Relaxed crystal structures

BaZnF4 (I41/a), relaxed in r2SCAN+rVV10:
{"group": "I4_1/a", "origin": 2, "cell": {"a": 5.614, "c": 12.43}, "sites": [["Ba", "4a", 0, 0.25, 0.125], ["Zn", "4b", 0, 0.25, 0.625], ["F", "16f", 0.1474, -0.0029, 0.2931]]}

ZnBeF4 (I41/a), relaxed in r2SCAN+rVV10:
{"group": "I4_1/a", "origin": 2, "cell": {"a": 4.506, "c": 10.916}, "sites": [["Zn", "4a", 0, 0.25, 0.125], ["Be", "4b", 0, 0.25, 0.625], ["F", "16f", 0.1692, 0.0031, 0.3053]]}

ZnBeF4 (I-4), relaxed in r2SCAN+rVV10:
{"group": "I-4", "cell": {"a": 4.661, "c": 7.822}, "sites": [["Zn", "2a", 0, 0, 0], ["Be", "2c", 0, 0.5, 0.25], ["F", "8g", 0.1718, 0.2885, 0.1376]]}

MgZnF4 (I41/a), relaxed in r2SCAN+rVV10:
{"group": "I4_1/a", "origin": 2, "cell": {"a": 4.926, "c": 10.493}, "sites": [["Mg", "4a", 0, 0.25, 0.125], ["Zn", "4b", 0, 0.25, 0.625], ["F", "16f", 0.2344, 0.0115, 0.2907]]}
